Relaxed structures from a DFT study of a Si vacancy near the interface of pseudomorphic Si0.75Ge0.25 on Si(001)

They can include metastable forms and reference structures, such as a clean host or a free molecule. Learned potentials proposed many of the starting structures, and made any amorphous part.

A periodic cell (Ge30Si209), relaxed in r2SCAN:
239
Lattice="12.174 0 0 0 12.174 0 0 0 32.9198" pbc="T T T"
Si 7.912 0.599 0.691
Si 11.562 1.855 0.695
Si 3.037 3.033 0.717
Si 6.681 4.287 0.696
Ge 10.344 5.476 0.716
Si 1.831 6.687 0.712
Si 5.47 7.926 0.709
Ge 9.121 9.135 0.714
Ge 0.628 10.311 0.692
Si 4.268 11.566 0.718
Ge 0.012 0.026 2.09
Si 3.658 1.216 2.085
Ge 7.31 2.443 2.087
Si 10.968 3.634 2.108
Si 2.407 4.853 2.066
Si 6.106 6.11 2.06
Si 9.751 7.31 2.121
Si 1.231 8.483 2.11
Si 4.857 9.739 2.09
Si 8.472 10.978 2.09
Ge 4.249 5.498 3.443
Si 7.912 6.711 3.441
Si 1.862 0.61 3.471
Si 5.469 1.798 3.465
Si 9.163 3.03 3.48
Si 0.602 4.276 3.463
Si 11.581 7.896 3.478
Si 3.04 9.137 3.469
Si 6.671 10.353 3.464
Ge 10.306 11.568 3.499
Si 6.088 0.003 4.843
Si 3.612 7.32 4.845
Si 7.296 8.517 4.795
Si 10.973 9.711 4.832
Si 2.465 10.974 4.829
Si 9.72 1.244 4.895
Ge 1.209 2.435 4.871
Ge 4.869 3.627 4.879
Ge 8.533 4.879 4.856
Si 0.005 6.079 4.859
Si 7.888 0.639 6.226
Si 1.822 6.684 6.228
Ge 5.481 7.885 6.208
Ge 9.136 9.081 6.207
Ge 0.619 10.368 6.227
Si 4.26 11.614 6.204
Si 11.534 1.826 6.272
Si 3.03 3.049 6.285
Si 6.708 4.253 6.264
Si 10.383 5.465 6.254
Si 12.171 0.028 7.645
Si 3.655 1.224 7.62
Si 7.304 2.439 7.622
Si 10.958 3.651 7.641
Si 2.428 4.878 7.625
Si 6.082 6.054 7.626
Si 9.725 7.249 7.622
Si 1.209 8.499 7.587
Ge 4.882 9.785 7.603
Ge 8.538 10.975 7.618
Si 1.831 0.631 8.991
Si 5.476 1.853 8.979
Si 9.125 3.03 8.999
Si 0.614 4.266 9.004
Si 4.262 5.446 8.987
Si 7.907 6.647 8.976
Ge 11.557 7.915 9.007
Ge 3.006 9.144 9.003
Si 6.71 10.354 9.004
Si 10.374 11.575 9.027
Ge 6.117 0.028 10.376
Si 9.73 1.213 10.372
Si 1.254 2.454 10.363
Si 4.867 3.645 10.377
Si 8.486 4.842 10.358
Si 0.027 6.075 10.389
Ge 3.659 7.266 10.408
Ge 7.316 8.5 10.376
Si 10.953 9.761 10.414
Si 2.377 10.988 10.373
Ge 11.59 1.797 11.746
Ge 10.32 5.507 11.737
Si 7.947 0.631 11.79
Si 3.049 3.058 11.758
Si 6.684 4.252 11.752
Si 1.812 6.669 11.796
Si 5.5 7.868 11.79
Si 9.135 9.158 11.78
Si 0.609 10.342 11.77
Ge 4.22 11.584 11.759
Si 3.623 1.249 13.148
Si 7.318 2.456 13.134
Si 9.692 7.333 13.141
Si 1.241 8.521 13.124
Ge 10.956 3.658 13.178
Si 2.45 4.86 13.157
Si 6.085 6.053 13.157
Ge 4.88 9.712 13.164
Si 8.527 10.972 13.152
Si 0.016 12.137 13.163
Si 1.84 0.582 14.511
Ge 5.478 1.836 14.544
Si 9.091 3.079 14.54
Si 0.648 4.248 14.525
Si 4.262 5.47 14.544
Si 7.894 6.692 14.521
Ge 11.552 7.94 14.504
Si 3.032 9.1 14.539
Si 6.718 10.362 14.538
Si 10.355 11.558 14.511
Ge 9.722 1.226 15.904
Ge 1.234 2.41 15.928
Si 8.508 4.892 15.916
Ge 0.015 6.064 15.923
Si 3.651 7.296 15.915
Si 7.278 8.516 15.875
Si 10.946 9.77 15.91
Si 2.467 10.948 15.873
Si 6.093 12.149 15.933
Si 4.872 3.68 15.954
Si 9.096 9.115 17.222
Si 0.64 10.371 17.219
Si 7.899 0.589 17.304
Si 11.552 1.826 17.317
Si 3.065 3.052 17.329
Si 6.707 4.274 17.308
Si 10.33 5.465 17.295
Si 1.845 6.706 17.305
Si 5.473 7.919 17.28
Si 4.262 11.553 17.286
Si 9.745 7.335 18.614
Si 1.202 8.563 18.617
Si 8.537 10.913 18.627
Si 12.169 12.139 18.626
Si 3.644 1.198 18.667
Si 7.308 2.418 18.66
Si 10.948 3.653 18.671
Si 2.434 4.891 18.676
Si 6.105 6.111 18.666
Si 4.867 9.736 18.669
Si 11.452 8.267 19.947
Si 1.779 0.62 20.016
Si 5.476 1.807 20.021
Si 9.165 2.921 20.027
Si 0.566 4.383 20.023
Si 4.273 5.501 20.024
Si 7.964 6.693 20.016
Si 3.005 9.161 20.016
Si 6.729 10.316 20.018
Si 10.464 11.201 19.958
Si 9.789 0.978 21.333
Si 12.122 6.326 21.331
Si 1.173 2.489 21.359
Si 4.871 3.653 21.369
Si 8.562 4.819 21.36
Si 3.702 7.354 21.374
Si 7.531 8.57 21.406
Si 2.209 10.913 21.403
Si 6.039 12.128 21.373
Si 7.908 0.552 22.718
Si 11.539 1.789 22.714
Si 3.024 3.053 22.715
Si 6.714 4.256 22.719
Si 10.371 5.519 22.713
Si 1.83 6.753 22.716
Si 5.591 7.955 22.716
Si 4.148 11.528 22.715
Si 9.476 9.24 22.779
Si 0.261 10.247 22.776
Si 3.629 1.213 24.071
Si 7.319 2.415 24.062
Si 10.955 3.654 24.053
Si 2.418 4.892 24.061
Si 6.108 6.096 24.073
Si 9.77 7.322 24.111
Si 1.182 8.536 24.112
Si 4.869 9.742 24.078
Si 8.553 10.946 24.118
Si 12.14 12.161 24.113
Si 1.821 0.598 25.448
Si 5.478 1.817 25.418
Si 9.132 3.053 25.432
Si 0.605 4.255 25.432
Si 4.258 5.489 25.419
Si 7.917 6.711 25.449
Si 3.041 9.139 25.443
Si 6.695 10.344 25.448
Si 11.577 7.883 25.503
Si 10.334 11.6 25.506
Si 6.088 0.006 26.801
Si 9.732 1.253 26.84
Si 1.213 2.434 26.802
Si 4.869 3.653 26.778
Si 8.522 4.872 26.801
Si 0.005 6.056 26.837
Si 3.646 7.302 26.796
Si 7.299 8.524 26.814
Si 10.956 9.741 26.824
Si 2.44 10.959 26.813
Si 7.9 0.622 28.177
Si 11.571 1.842 28.184
Si 3.049 3.045 28.154
Si 6.687 4.261 28.155
Si 10.34 5.466 28.18
Si 1.835 6.688 28.175
Si 5.47 7.91 28.164
Si 9.126 9.136 28.178
Si 0.614 10.348 28.175
Si 4.266 11.57 28.171
Si 0.006 0.004 29.532
Si 3.653 1.226 29.53
Si 7.289 2.442 29.536
Si 2.446 4.866 29.531
Si 6.077 6.082 29.524
Si 9.731 7.301 29.529
Si 1.224 8.52 29.531
Si 4.872 9.737 29.523
Si 8.517 10.966 29.534
Si 10.956 3.655 29.554
Si 1.83 0.613 30.894
Si 5.469 1.833 30.906
Si 9.119 3.04 30.898
Si 0.62 4.267 30.897
Si 4.26 5.477 30.902
Si 7.899 6.695 30.884
Si 11.564 7.908 30.879
Si 3.054 9.126 30.892
Si 6.69 10.351 30.891
Si 10.35 11.576 30.887
Si 8.494 4.868 32.243
Si 0.021 6.1 32.25
Si 7.275 8.515 32.244
Si 10.953 9.736 32.221
Si 2.473 10.962 32.242
Si 6.084 -0.001 32.26
Si 9.739 1.218 32.263
Si 1.22 2.439 32.259
Si 4.856 3.655 32.272
Si 3.652 7.304 32.267

A periodic cell (Ge30Si209, charge +2), relaxed in r2SCAN:
239
Lattice="12.174 0 0 0 12.174 0 0 0 32.9198" pbc="T T T"
Si 7.913 0.605 0.687
Si 11.561 1.86 0.692
Si 3.035 3.039 0.71
Si 6.678 4.292 0.689
Ge 10.341 5.481 0.713
Si 1.827 6.691 0.708
Si 5.468 7.931 0.705
Ge 9.119 9.14 0.713
Ge 0.626 10.315 0.691
Si 4.267 11.57 0.712
Ge 0.009 0.032 2.087
Si 3.655 1.22 2.079
Ge 7.306 2.449 2.083
Si 10.964 3.639 2.105
Si 2.404 4.856 2.062
Si 6.102 6.114 2.055
Si 9.748 7.315 2.119
Si 1.227 8.486 2.107
Si 4.854 9.745 2.086
Si 8.47 10.984 2.087
Ge 4.246 5.501 3.438
Si 7.909 6.714 3.438
Si 1.86 0.615 3.467
Si 5.466 1.802 3.461
Si 9.159 3.034 3.477
Si 0.6 4.28 3.46
Si 11.578 7.9 3.476
Si 3.038 9.141 3.465
Si 6.668 10.358 3.46
Ge 10.304 11.573 3.496
Si 6.084 0.007 4.84
Si 3.608 7.323 4.84
Si 7.291 8.521 4.791
Si 10.969 9.714 4.83
Si 2.462 10.978 4.826
Si 9.717 1.248 4.893
Ge 1.206 2.44 4.868
Ge 4.866 3.631 4.875
Ge 8.529 4.882 4.854
Si 0 6.082 4.857
Si 7.884 0.644 6.223
Si 1.82 6.686 6.225
Ge 5.476 7.886 6.204
Ge 9.132 9.084 6.203
Ge 0.616 10.371 6.223
Si 4.258 11.618 6.202
Si 11.533 1.83 6.27
Si 3.028 3.053 6.282
Si 6.704 4.256 6.262
Si 10.379 5.468 6.252
Si 12.17 0.031 7.642
Si 3.653 1.23 7.62
Si 7.3 2.443 7.621
Si 10.956 3.654 7.64
Si 2.425 4.881 7.625
Si 6.075 6.056 7.626
Si 9.716 7.252 7.619
Si 1.203 8.501 7.583
Ge 4.876 9.786 7.599
Ge 8.533 10.978 7.613
Si 1.831 0.632 8.989
Si 5.473 1.859 8.982
Si 9.123 3.034 8.996
Si 0.612 4.268 9.004
Si 4.258 5.447 8.991
Si 7.898 6.652 8.977
Ge 11.551 7.917 9.001
Ge 3.002 9.144 9.001
Si 6.704 10.356 8.999
Si 10.371 11.577 9.021
Ge 6.113 0.029 10.373
Si 9.727 1.215 10.365
Si 1.252 2.453 10.361
Si 4.864 3.65 10.387
Si 8.482 4.846 10.356
Si 0.021 6.079 10.385
Ge 3.651 7.268 10.412
Ge 7.305 8.507 10.377
Si 10.947 9.762 10.407
Si 2.373 10.987 10.372
Ge 11.586 1.798 11.74
Ge 10.316 5.511 11.734
Si 7.944 0.631 11.783
Si 3.043 3.054 11.766
Si 6.684 4.263 11.758
Si 1.803 6.669 11.799
Si 5.491 7.877 11.798
Si 9.132 9.161 11.774
Si 0.604 10.342 11.765
Ge 4.218 11.581 11.762
Si 7.316 2.455 13.124
Si 9.692 7.339 13.137
Si 1.235 8.527 13.123
Si 8.524 10.974 13.146
Si 3.615 1.237 13.155
Ge 10.95 3.658 13.171
Si 2.44 4.856 13.16
Si 6.09 6.071 13.165
Ge 4.866 9.72 13.186
Si 0.004 12.136 13.154
Si 1.818 0.569 14.52
Ge 5.482 1.829 14.537
Si 9.085 3.08 14.529
Si 0.628 4.25 14.532
Si 4.258 5.478 14.528
Si 7.909 6.71 14.533
Ge 11.553 7.942 14.502
Si 6.732 10.362 14.55
Si 10.349 11.557 14.51
Si 3.008 9.107 14.563
Ge 9.709 1.224 15.893
Ge 1.224 2.398 15.93
Si 4.864 3.679 15.92
Si 8.505 4.89 15.905
Ge 0.016 6.076 15.925
Si 3.658 7.296 15.906
Si 7.308 8.539 15.909
Si 10.944 9.772 15.909
Si 2.424 10.954 15.914
Si 6.091 12.142 15.933
Si 7.91 0.596 17.329
Si 11.513 1.816 17.337
Si 3.061 3.054 17.303
Si 6.688 4.276 17.274
Si 10.322 5.47 17.281
Si 1.863 6.702 17.299
Si 5.489 7.92 17.266
Si 9.153 9.141 17.291
Si 0.574 10.356 17.299
Si 4.251 11.558 17.28
Si 3.639 1.212 18.635
Si 7.277 2.44 18.639
Si 6.086 6.096 18.638
Si 9.738 7.303 18.636
Si 1.24 8.536 18.637
Si 4.887 9.742 18.629
Si 12.151 0 18.672
Si 10.943 3.667 18.656
Si 2.441 4.877 18.657
Si 8.538 10.943 18.663
Si 1.794 0.62 20.025
Si 5.461 1.823 20.013
Si 9.126 3.004 19.99
Si 0.599 4.294 20.001
Si 4.267 5.488 20.011
Si 7.917 6.686 19.996
Si 11.559 7.965 19.974
Si 3.06 9.149 20.008
Si 6.723 10.347 20.023
Si 10.938 9.792 21.329
Si 6.083 0 21.364
Si 9.755 1.199 21.36
Si 1.218 2.469 21.366
Si 4.868 3.658 21.365
Si 8.521 4.854 21.368
Si 12.168 6.127 21.367
Si 3.653 7.316 21.363
Si 7.297 8.505 21.369
Si 2.445 10.972 21.366
Si 7.928 0.58 22.703
Si 11.577 1.814 22.706
Si 3.045 3.06 22.728
Si 6.696 4.258 22.722
Si 10.346 5.489 22.708
Si 1.823 6.718 22.719
Si 5.472 7.916 22.731
Si 9.12 9.171 22.694
Si 0.59 10.395 22.693
Si 4.263 11.576 22.734
Si 0.001 0.014 24.098
Si 3.651 1.23 24.085
Si 7.321 2.438 24.073
Si 10.944 3.659 24.073
Si 2.431 4.885 24.082
Si 6.086 6.09 24.084
Si 9.749 7.323 24.065
Si 1.195 8.539 24.067
Si 4.868 9.747 24.086
Si 8.519 10.96 24.101
Si 5.486 1.825 25.434
Si 9.133 3.044 25.441
Si 0.608 4.263 25.433
Si 4.258 5.487 25.442
Si 7.914 6.714 25.429
Si 11.559 7.93 25.439
Si 3.03 9.152 25.431
Si 1.831 0.622 25.452
Si 6.688 10.352 25.453
Si 10.347 11.575 25.452
Si 6.083 0.008 26.809
Si 9.74 1.226 26.815
Si 1.216 2.447 26.808
Si 4.874 3.659 26.796
Si 8.523 4.882 26.795
Si 12.165 6.092 26.796
Si 3.641 7.316 26.792
Si 7.303 8.528 26.807
Si 10.953 9.749 26.812
Si 2.433 10.968 26.809
Si 7.908 0.618 28.169
Si 11.568 1.838 28.172
Si 3.05 3.052 28.162
Si 6.694 4.271 28.158
Si 10.344 5.483 28.162
Si 1.823 6.702 28.156
Si 5.47 7.92 28.155
Si 9.127 9.139 28.17
Si 0.609 10.356 28.167
Si 4.258 11.574 28.171
Si 0.003 0.009 29.529
Si 3.65 1.229 29.531
Si 7.299 2.445 29.528
Si 10.955 3.662 29.535
Si 2.436 4.88 29.521
Si 6.073 6.093 29.52
Si 9.73 7.308 29.524
Si 1.216 8.528 29.524
Si 4.87 9.743 29.521
Si 8.518 10.968 29.532
Si 1.826 0.617 30.893
Si 5.473 1.837 30.897
Si 9.123 3.049 30.89
Si 0.615 4.272 30.887
Si 4.254 5.487 30.894
Si 7.898 6.703 30.879
Si 11.561 7.913 30.877
Si 3.051 9.129 30.885
Si 6.689 10.356 30.887
Si 10.349 11.58 30.885
Si 8.491 4.874 32.237
Si 0.017 6.103 32.245
Si 7.273 8.522 32.241
Si 10.95 9.742 32.221
Si 2.469 10.965 32.238
Si 6.084 0.005 32.256
Si 9.739 1.226 32.258
Si 1.217 2.445 32.253
Si 4.853 3.661 32.262
Si 3.647 7.311 32.265

A periodic cell (Ge30Si209, net moment 2 μB), relaxed in r2SCAN:
239
Lattice="12.174 0 0 0 12.174 0 0 0 32.9198" pbc="T T T"
Si 7.921 0.611 0.682
Si 11.57 1.865 0.685
Si 3.043 3.044 0.702
Si 6.684 4.298 0.684
Ge 10.348 5.486 0.711
Si 1.836 6.696 0.703
Si 5.477 7.938 0.702
Ge 9.128 9.146 0.71
Ge 0.637 10.32 0.685
Si 4.278 11.58 0.704
Ge 0.016 0.034 2.083
Si 3.661 1.225 2.075
Ge 7.311 2.452 2.08
Si 10.971 3.64 2.103
Si 2.41 4.859 2.058
Si 6.108 6.117 2.053
Si 9.753 7.317 2.118
Si 1.234 8.489 2.105
Si 4.861 9.75 2.082
Si 8.476 10.988 2.085
Ge 4.251 5.5 3.438
Si 7.913 6.713 3.439
Si 1.866 0.614 3.466
Si 5.471 1.801 3.461
Si 9.164 3.033 3.476
Si 0.606 4.278 3.459
Si 11.584 7.898 3.476
Si 3.044 9.14 3.464
Si 6.674 10.357 3.461
Ge 10.31 11.571 3.495
Si 6.086 0.003 4.842
Si 3.611 7.32 4.843
Si 7.294 8.517 4.794
Si 10.972 9.71 4.832
Si 2.464 10.974 4.826
Si 9.719 1.244 4.894
Ge 1.209 2.435 4.87
Ge 4.867 3.627 4.878
Ge 8.531 4.878 4.856
Si 0.004 6.078 4.858
Si 7.886 0.636 6.227
Si 1.822 6.678 6.229
Ge 5.478 7.879 6.21
Ge 9.134 9.076 6.208
Ge 0.619 10.362 6.227
Si 4.259 11.608 6.207
Si 11.534 1.821 6.273
Si 3.029 3.044 6.287
Si 6.705 4.248 6.267
Si 10.381 5.461 6.256
Si 12.168 0.02 7.647
Si 3.65 1.217 7.626
Si 7.298 2.432 7.627
Si 10.954 3.643 7.644
Si 2.425 4.87 7.631
Si 6.075 6.045 7.633
Si 9.717 7.242 7.626
Si 1.203 8.49 7.591
Ge 4.873 9.775 7.609
Ge 8.531 10.968 7.62
Si 1.828 0.616 8.997
Si 5.471 1.842 8.989
Si 9.121 3.019 9.003
Si 0.61 4.253 9.011
Si 4.257 5.432 9
Si 7.899 6.637 8.986
Ge 11.55 7.901 9.012
Ge 2.999 9.127 9.014
Si 6.703 10.343 9.009
Si 10.37 11.563 9.029
Ge 6.105 0.012 10.387
Si 9.723 1.198 10.375
Si 1.246 2.436 10.371
Si 4.859 3.628 10.395
Si 8.479 4.828 10.366
Si 0.017 6.058 10.397
Ge 3.645 7.247 10.427
Ge 7.302 8.49 10.388
Si 10.943 9.747 10.418
Si 2.368 10.971 10.384
Si 7.942 0.608 11.794
Ge 11.581 1.777 11.754
Si 3.038 3.031 11.776
Si 6.682 4.235 11.766
Ge 10.313 5.486 11.75
Si 1.794 6.642 11.817
Si 5.486 7.857 11.808
Si 9.127 9.141 11.788
Si 0.597 10.322 11.779
Ge 4.21 11.561 11.776
Si 7.314 2.427 13.141
Si 1.224 8.502 13.138
Si 3.602 1.217 13.171
Ge 10.944 3.632 13.192
Si 2.425 4.824 13.18
Si 6.082 6.041 13.167
Si 9.686 7.316 13.152
Ge 4.862 9.695 13.198
Si 8.518 10.951 13.164
Si 12.169 12.114 13.173
Si 1.807 0.55 14.535
Ge 5.474 1.801 14.546
Si 4.251 5.45 14.537
Si 7.893 6.678 14.537
Ge 11.54 7.92 14.524
Si 10.341 11.529 14.533
Si 9.086 3.037 14.556
Si 0.623 4.203 14.565
Si 2.999 9.087 14.569
Si 6.718 10.337 14.56
Ge 9.709 1.184 15.94
Si 4.857 3.652 15.932
Si 8.498 4.858 15.912
Ge 0.005 6.043 15.94
Si 3.643 7.27 15.911
Si 7.3 8.502 15.911
Si 10.929 9.744 15.941
Si 2.4 10.923 15.921
Ge 1.186 2.348 15.983
Si 6.083 12.122 15.95
Si 7.886 0.557 17.343
Si 3.057 3.025 17.309
Si 6.685 4.249 17.286
Si 10.314 5.423 17.295
Si 1.849 6.676 17.312
Si 5.467 7.899 17.266
Si 9.112 9.104 17.292
Si 0.577 10.33 17.311
Si 4.227 11.54 17.273
Si 11.513 1.718 17.416
Si 6.081 6.081 18.641
Si 9.734 7.273 18.639
Si 4.827 9.718 18.627
Si 3.632 1.188 18.652
Si 7.285 2.416 18.656
Si 10.937 3.615 18.677
Si 2.437 4.85 18.662
Si 1.2 8.505 18.655
Si 8.516 10.897 18.711
Si 12.082 12.018 18.822
Si 1.799 0.584 20.024
Si 5.456 1.815 20.015
Si 9.116 2.998 20.024
Si 0.604 4.252 20.009
Si 4.263 5.477 20.011
Si 7.909 6.688 19.998
Si 11.545 7.889 19.982
Si 3.02 9.127 20.009
Si 6.637 10.332 19.988
Si 10.25 11.29 20.293
Si 7.349 8.553 21.338
Si 9.728 1.157 21.396
Si 1.21 2.429 21.372
Si 4.869 3.654 21.369
Si 8.528 4.86 21.363
Si 0.014 6.101 21.353
Si 3.676 7.317 21.36
Si 2.425 10.951 21.381
Si 6.082 12.171 21.369
Si 9.286 9.368 22.448
Si 7.884 0.651 22.748
Si 11.552 1.843 22.729
Si 3.038 3.057 22.725
Si 6.695 4.284 22.723
Si 10.357 5.518 22.704
Si 1.84 6.72 22.717
Si 5.514 7.945 22.714
Si 0.601 10.383 22.737
Si 4.257 11.578 22.731
Si 9.806 7.467 23.918
Si 8.559 10.984 24.031
Si 0.007 0.026 24.089
Si 3.654 1.236 24.086
Si 7.295 2.476 24.097
Si 10.959 3.69 24.076
Si 2.446 4.895 24.077
Si 6.109 6.124 24.07
Si 1.228 8.555 24.066
Si 4.888 9.759 24.077
Si 7.974 6.791 25.347
Si 5.477 1.852 25.447
Si 9.138 3.078 25.437
Si 0.617 4.29 25.437
Si 4.278 5.507 25.433
Si 11.572 7.954 25.409
Si 3.059 9.156 25.433
Si 6.729 10.364 25.412
Si 10.352 11.598 25.437
Si 1.833 0.638 25.45
Si 8.549 4.942 26.748
Si 6.108 0.017 26.783
Si 9.747 1.25 26.801
Si 1.227 2.469 26.806
Si 4.877 3.683 26.799
Si 12.173 6.123 26.782
Si 3.663 7.328 26.793
Si 7.33 8.548 26.778
Si 10.966 9.768 26.79
Si 2.447 10.979 26.796
Si 6.718 4.309 28.128
Si 10.355 5.506 28.149
Si 1.831 6.725 28.148
Si 5.498 7.933 28.141
Si 7.921 0.634 28.157
Si 11.575 1.854 28.163
Si 3.055 3.075 28.164
Si 9.144 9.157 28.155
Si 0.619 10.37 28.155
Si 4.279 11.584 28.151
Si 0.014 0.022 29.517
Si 3.667 1.241 29.516
Si 7.314 2.471 29.503
Si 10.961 3.68 29.523
Si 2.439 4.901 29.517
Si 6.092 6.109 29.512
Si 9.742 7.325 29.515
Si 1.228 8.546 29.518
Si 4.888 9.754 29.506
Si 8.531 10.982 29.52
Si 1.841 0.626 30.88
Si 5.489 1.855 30.88
Si 9.133 3.061 30.88
Si 0.62 4.285 30.882
Si 4.265 5.502 30.883
Si 7.912 6.716 30.875
Si 11.572 7.926 30.871
Si 3.065 9.142 30.875
Si 6.703 10.367 30.878
Si 10.361 11.59 30.877
Si 6.096 0.019 32.243
Si 9.748 1.235 32.25
Si 1.226 2.453 32.243
Si 8.5 4.883 32.232
Si 0.023 6.113 32.241
Si 7.283 8.532 32.237
Si 10.96 9.751 32.216
Si 2.482 10.975 32.23
Si 4.862 3.672 32.251
Si 3.657 7.321 32.258

A periodic cell (Ge30Si209, charge -1, net moment 1 μB), relaxed in r2SCAN:
239
Lattice="12.174 0 0 0 12.174 0 0 0 32.9198" pbc="T T T"
Si 7.922 0.61 0.674
Si 11.57 1.863 0.68
Si 3.045 3.042 0.695
Si 6.685 4.297 0.675
Ge 10.349 5.484 0.706
Si 1.837 6.694 0.696
Si 5.476 7.935 0.692
Ge 9.128 9.145 0.704
Ge 0.639 10.318 0.678
Si 4.28 11.579 0.696
Si 6.109 6.116 2.047
Ge 0.017 0.032 2.079
Si 3.662 1.223 2.07
Ge 7.311 2.451 2.074
Si 10.971 3.639 2.099
Si 2.411 4.857 2.053
Si 9.753 7.316 2.114
Si 1.235 8.487 2.1
Si 4.862 9.748 2.076
Si 8.476 10.987 2.08
Ge 4.252 5.499 3.436
Si 7.913 6.713 3.436
Si 1.868 0.613 3.463
Si 5.471 1.8 3.458
Si 9.164 3.032 3.474
Si 0.607 4.277 3.457
Si 11.585 7.897 3.474
Si 3.045 9.139 3.461
Si 6.674 10.356 3.458
Ge 10.311 11.57 3.493
Si 6.086 0.002 4.842
Si 3.613 7.32 4.842
Si 7.294 8.517 4.794
Si 10.973 9.71 4.832
Si 2.466 10.974 4.826
Si 9.719 1.243 4.894
Ge 1.211 2.434 4.87
Ge 4.869 3.626 4.878
Ge 8.531 4.878 4.856
Si 0.005 6.077 4.858
Si 7.886 0.635 6.229
Si 1.824 6.678 6.231
Ge 5.479 7.879 6.213
Ge 9.134 9.076 6.21
Ge 0.62 10.361 6.229
Si 4.26 11.608 6.21
Si 11.535 1.821 6.275
Si 3.031 3.044 6.29
Si 6.705 4.248 6.27
Si 10.382 5.461 6.257
Si 3.652 1.217 7.63
Si 7.298 2.432 7.631
Si 10.956 3.643 7.647
Si 2.427 4.87 7.635
Si 6.076 6.045 7.638
Si 9.718 7.242 7.63
Si 1.205 8.49 7.595
Ge 4.875 9.775 7.615
Ge 8.532 10.968 7.625
Si 12.17 0.02 7.651
Si 1.829 0.616 9.004
Si 5.472 1.842 8.997
Si 9.122 3.02 9.008
Si 0.611 4.253 9.016
Si 4.258 5.432 9.008
Si 7.9 6.638 8.992
Ge 11.551 7.901 9.018
Ge 2.999 9.125 9.022
Si 6.704 10.344 9.018
Si 10.371 11.563 9.035
Ge 6.107 0.014 10.399
Si 9.724 1.199 10.382
Si 1.246 2.436 10.379
Si 4.86 3.628 10.406
Si 8.482 4.829 10.373
Si 0.017 6.058 10.405
Ge 3.645 7.246 10.439
Ge 7.303 8.491 10.398
Si 10.944 9.747 10.426
Si 2.37 10.97 10.394
Si 7.946 0.612 11.808
Ge 11.58 1.778 11.765
Si 3.036 3.031 11.786
Si 6.686 4.236 11.776
Ge 10.315 5.487 11.761
Si 1.793 6.641 11.83
Si 5.487 7.857 11.822
Si 9.129 9.142 11.799
Si 0.597 10.322 11.789
Ge 4.211 11.56 11.79
Si 3.598 1.217 13.183
Si 7.321 2.433 13.158
Ge 10.946 3.633 13.206
Si 2.422 4.821 13.196
Si 6.087 6.04 13.18
Si 9.691 7.318 13.164
Si 1.222 8.502 13.151
Ge 4.863 9.694 13.217
Si 8.521 10.952 13.176
Si 12.167 12.113 13.184
Si 4.252 5.451 14.545
Ge 11.541 7.921 14.544
Si 10.342 11.528 14.55
Si 1.803 0.547 14.55
Ge 5.475 1.803 14.552
Si 9.092 3.048 14.58
Si 0.62 4.199 14.588
Si 7.899 6.68 14.552
Si 2.995 9.087 14.586
Si 6.725 10.335 14.578
Si 4.858 3.653 15.941
Si 8.517 4.875 15.942
Si 3.645 7.267 15.922
Si 7.317 8.501 15.932
Si 2.384 10.921 15.942
Ge 9.71 1.186 15.956
Ge 1.176 2.337 16.009
Ge 0.008 6.043 15.961
Si 10.93 9.746 15.965
Si 6.079 12.125 15.957
Si 7.877 0.562 17.349
Si 3.058 3.019 17.319
Si 6.688 4.257 17.292
Si 10.325 5.462 17.346
Si 1.854 6.68 17.33
Si 5.473 7.899 17.27
Si 9.124 9.1 17.329
Si 4.22 11.54 17.276
Si 0.572 10.316 17.351
Si 11.505 1.695 17.455
Si 4.819 9.716 18.623
Si 3.618 1.179 18.664
Si 7.279 2.423 18.66
Si 10.941 3.619 18.686
Si 2.444 4.845 18.667
Si 6.098 6.089 18.65
Si 9.815 7.325 18.729
Si 1.183 8.478 18.692
Si 8.5 10.91 18.718
Si 12.041 11.981 18.882
Si 1.789 0.556 20.041
Si 5.448 1.814 20.017
Si 9.11 3.014 20.028
Si 0.612 4.249 20.018
Si 4.272 5.479 20.012
Si 7.931 6.714 20.001
Si 3.024 9.123 20.003
Si 6.619 10.337 19.98
Si 11.576 8.062 20.167
Si 10.171 11.248 20.377
Si 0.03 6.117 21.326
Si 7.339 8.571 21.337
Si 9.706 1.174 21.394
Si 1.207 2.417 21.369
Si 4.868 3.654 21.37
Si 8.531 4.879 21.364
Si 3.676 7.316 21.36
Si 2.414 10.92 21.401
Si 6.075 12.172 21.37
Si 9.297 9.463 22.354
Si 0.493 10.249 22.574
Si 11.549 1.82 22.724
Si 3.037 3.047 22.721
Si 6.696 4.294 22.718
Si 10.376 5.533 22.687
Si 1.845 6.705 22.718
Si 5.512 7.95 22.708
Si 4.251 11.569 22.724
Si 7.87 0.668 22.752
Si 9.818 7.517 23.857
Si 1.242 8.567 24.035
Si 8.546 10.993 24.018
Si 0.008 12.111 24.002
Si 3.649 1.224 24.078
Si 7.284 2.488 24.097
Si 10.963 3.688 24.058
Si 2.453 4.885 24.073
Si 6.112 6.133 24.065
Si 4.889 9.759 24.077
Si 7.997 6.812 25.31
Si 1.805 0.606 25.403
Si 5.468 1.851 25.443
Si 9.142 3.081 25.424
Si 0.617 4.283 25.425
Si 4.284 5.505 25.427
Si 11.581 7.959 25.373
Si 3.057 9.149 25.42
Si 6.73 10.367 25.404
Si 10.361 11.593 25.401
Si 8.554 4.954 26.724
Si 6.107 0.016 26.775
Si 9.755 1.243 26.776
Si 1.222 2.445 26.775
Si 4.877 3.682 26.794
Si 12.17 6.126 26.758
Si 3.665 7.328 26.783
Si 7.335 8.548 26.763
Si 10.967 9.766 26.765
Si 2.445 10.975 26.778
Si 7.928 0.632 28.139
Si 11.576 1.85 28.147
Si 3.047 3.065 28.145
Si 6.726 4.312 28.111
Si 10.358 5.508 28.133
Si 1.827 6.724 28.131
Si 5.503 7.929 28.127
Si 9.149 9.156 28.139
Si 0.617 10.367 28.138
Si 4.274 11.583 28.137
Si 0.014 0.018 29.504
Si 3.665 1.238 29.505
Si 7.32 2.471 29.486
Si 10.962 3.678 29.507
Si 2.433 4.895 29.499
Si 6.094 6.107 29.501
Si 9.744 7.325 29.502
Si 1.227 8.544 29.504
Si 4.888 9.752 29.492
Si 8.534 10.98 29.507
Si 1.84 0.624 30.871
Si 5.492 1.855 30.865
Si 9.135 3.06 30.869
Si 0.619 4.283 30.871
Si 4.262 5.497 30.867
Si 7.915 6.714 30.865
Si 11.573 7.924 30.861
Si 3.066 9.139 30.862
Si 6.703 10.367 30.866
Si 10.362 11.588 30.868
Si 6.097 0.019 32.233
Si 9.749 1.234 32.241
Si 1.225 2.451 32.235
Si 4.862 3.67 32.24
Si 8.502 4.881 32.223
Si 0.023 6.111 32.233
Si 3.657 7.317 32.246
Si 7.283 8.531 32.227
Si 10.961 9.749 32.208
Si 2.482 10.972 32.221
